Relaxed surfaces of MgV2O6 (C2/m)

Miller indices refer to the conventional cell with roughly a = 9.3 Å, b = 3.5 Å, c = 6.7 Å, beta = 111.8°. A slab's termination, or an adsorbate's site, needn't be the most stable one. Unless it was free, the lattice is the bulk crystal's, which may come from another functional.

A (20-1) slab with H added as an adsorbate (1 H, 4 Mg, 24 O and 8 V atoms, net moment 1 μB), relaxed in r2SCAN+U with the first 10 atoms held:
37
Lattice="1.7249 6.6457 0 -6.8997 0 0 0 0 24.6399" pbc="T T F"
O -5.179 2.598 6.01
O -1.73 2.595 6.009
V -5.179 2.482 7.576
V -1.729 2.481 7.575
O -5.179 0.813 8.004
O -1.729 0.812 8.005
O -3.454 3.053 8.001
O -0.005 3.053 8.001
Mg -3.454 0.087 8.968
Mg -0.004 0.087 8.968
O -3.458 5.487 9.492
O -5.193 3.38 9.59
O -1.717 3.369 9.631
O -0.012 5.489 9.641
V -3.456 3.875 9.968
V -0.001 3.852 9.954
O -3.471 1.318 10.482
O 0.026 1.216 10.569
O -3.504 3.949 11.609
O 0.041 3.674 11.676
V -3.427 1.212 12.158
V 0.005 1.665 12.164
O -1.648 6.197 12.528
O -1.853 1.861 12.577
O -5.029 1.76 12.68
O -5.212 6.415 12.93
Mg -0.01 5.021 13.211
Mg -3.406 5.081 13.233
H -0.048 0.087 13.849
O -5.118 4.278 14.184
O -1.737 4.326 14.197
O -0.006 2.072 14.258
O -3.399 2.009 14.585
V -5.125 2.653 14.755
V -1.718 2.705 14.808
O -5.319 2.697 16.313
O -1.538 2.804 16.363

A (20-1) slab with H added as an adsorbate (1 H, 4 Mg, 24 O and 8 V atoms, net moment 1 μB), relaxed in r2SCAN+U with the first 10 atoms held:
37
Lattice="1.7249 6.6457 0 -6.8997 0 0 0 0 24.6399" pbc="T T F"
O -5.179 2.598 6.01
O -1.73 2.595 6.009
V -5.179 2.482 7.576
V -1.729 2.481 7.575
O -5.179 0.813 8.004
O -1.729 0.812 8.005
O -3.454 3.053 8.001
O -0.005 3.053 8.001
Mg -3.454 0.087 8.968
Mg -0.004 0.087 8.968
O -5.184 3.482 9.521
O -3.371 5.471 9.564
O -0.071 5.536 9.618
O -1.716 3.325 9.683
V -3.446 3.852 9.991
V 0.002 3.894 9.962
O -3.637 1.412 10.461
O 0.235 1.149 10.582
O 0.137 3.772 11.62
O -3.585 3.858 11.665
V -3.38 1.249 12.111
V -0.041 1.176 12.216
O -1.689 1.787 12.164
O -1.469 6.272 12.348
O 1.555 6.199 12.725
O -5.163 1.396 12.785
Mg -0.067 4.98 13.174
Mg -3.596 5.026 13.26
O -0.163 2.253 14.046
O -3.267 2.124 14.056
O -1.83 4.518 14.133
O -5.153 4.226 14.471
V -5.167 2.165 14.559
V -1.747 2.851 14.654
H -5.165 4.638 15.345
O -5.216 1.218 15.821
O -1.744 2.815 16.232

A (20-1) slab with H added as an adsorbate (1 H, 4 Mg, 24 O and 8 V atoms, net moment 1 μB), relaxed in r2SCAN+U with the first 10 atoms held:
37
Lattice="1.7249 6.6457 0 -6.8997 0 0 0 0 24.6399" pbc="T T F"
O -5.179 2.598 6.01
O -1.73 2.595 6.009
V -5.179 2.482 7.576
V -1.729 2.481 7.575
O -5.179 0.813 8.004
O -1.729 0.812 8.005
O -3.454 3.053 8.001
O -0.005 3.053 8.001
Mg -3.454 0.087 8.968
Mg -0.004 0.087 8.968
O -5.173 3.379 9.632
O -1.733 3.488 9.561
O -3.495 5.529 9.607
O 0.043 5.498 9.583
V -3.456 3.886 9.969
V 0 3.866 9.972
O -3.301 1.292 10.513
O -0.148 1.364 10.476
O -3.413 3.799 11.637
O -0.043 3.811 11.645
V 0.02 1.276 12.138
V -3.479 1.253 12.172
O -5.179 1.731 12.283
O -5.132 6.284 12.491
O -1.779 6.267 12.598
O -1.726 1.687 12.673
Mg -3.466 5.047 13.178
Mg 0 5.057 13.183
O -3.586 2.097 14.125
O -5.189 4.401 14.143
O 0.132 2.073 14.178
O -1.711 4.261 14.159
V -1.727 2.574 14.419
V -5.176 2.753 14.698
O -1.782 1.971 16.105
O -5.083 2.745 16.276
H -2.657 1.942 16.517

A (20-1) slab with H added as an adsorbate (1 H, 4 Mg, 24 O and 8 V atoms, net moment 1 μB), relaxed in r2SCAN+U with the first 10 atoms held:
37
Lattice="1.7249 6.6457 0 -6.8997 0 0 0 0 24.6399" pbc="T T F"
O -5.179 2.598 6.01
O -1.73 2.595 6.009
V -5.179 2.482 7.576
V -1.729 2.481 7.575
O -5.179 0.813 8.004
O -1.729 0.812 8.005
O -3.454 3.053 8.001
O -0.005 3.053 8.001
Mg -3.454 0.087 8.968
Mg -0.004 0.087 8.968
O -5.179 3.434 9.607
O -1.73 3.462 9.561
O -3.464 5.495 9.635
O 0.009 5.522 9.586
V -3.453 3.844 9.972
V -0.007 3.88 9.96
O -0.034 1.413 10.399
O -3.427 1.401 10.485
O -0.053 3.821 11.628
O -3.411 3.724 11.665
V 0.01 1.223 12.053
V -3.465 1.448 12.174
O -5.152 6.196 12.311
O -5.349 1.722 12.664
O -1.75 6.348 12.664
O -1.559 1.67 12.793
Mg -3.41 5.202 13
Mg -0.043 5.242 13.012
O -3.458 2.288 14.052
O -1.622 4.28 14.147
O -5.21 4.447 14.089
V -1.635 2.671 14.544
V -5.113 2.843 14.633
O 0.035 2.213 14.708
O -2.108 2.482 16.211
O -4.756 2.882 16.194
H -3.056 2.623 16.447

A (20-1) slab (4 Mg, 24 O and 8 V atoms), relaxed in r2SCAN+U with the first 10 atoms held:
36
Lattice="1.7249 6.6457 0 -6.8997 0 0 0 0 24.6399" pbc="T T F"
O -5.179 2.598 6.01
O -1.73 2.595 6.009
V -5.179 2.482 7.576
V -1.729 2.481 7.575
O -5.179 0.813 8.004
O -1.729 0.812 8.005
O -3.454 3.053 8.001
O -0.005 3.053 8.001
Mg -3.454 0.087 8.968
Mg -0.004 0.087 8.968
O -5.18 3.433 9.594
O -1.729 3.43 9.598
O -3.453 5.515 9.594
O -0.006 5.516 9.594
V -3.454 3.876 9.97
V -0.004 3.877 9.97
O -3.458 1.341 10.493
O -0.001 1.339 10.495
O -3.457 3.803 11.64
O -0.002 3.804 11.64
V -3.454 1.263 12.163
V -0.004 1.263 12.165
O -5.179 1.706 12.541
O -1.729 1.707 12.534
O -5.179 6.269 12.54
O -1.729 6.27 12.537
Mg -3.455 5.054 13.169
Mg -0.005 5.053 13.17
O -3.453 2.093 14.122
O -0.006 2.092 14.124
O -5.181 4.331 14.136
O -1.728 4.333 14.135
V -5.179 2.659 14.55
V -1.729 2.661 14.553
O -5.178 2.526 16.116
O -1.73 2.533 16.118
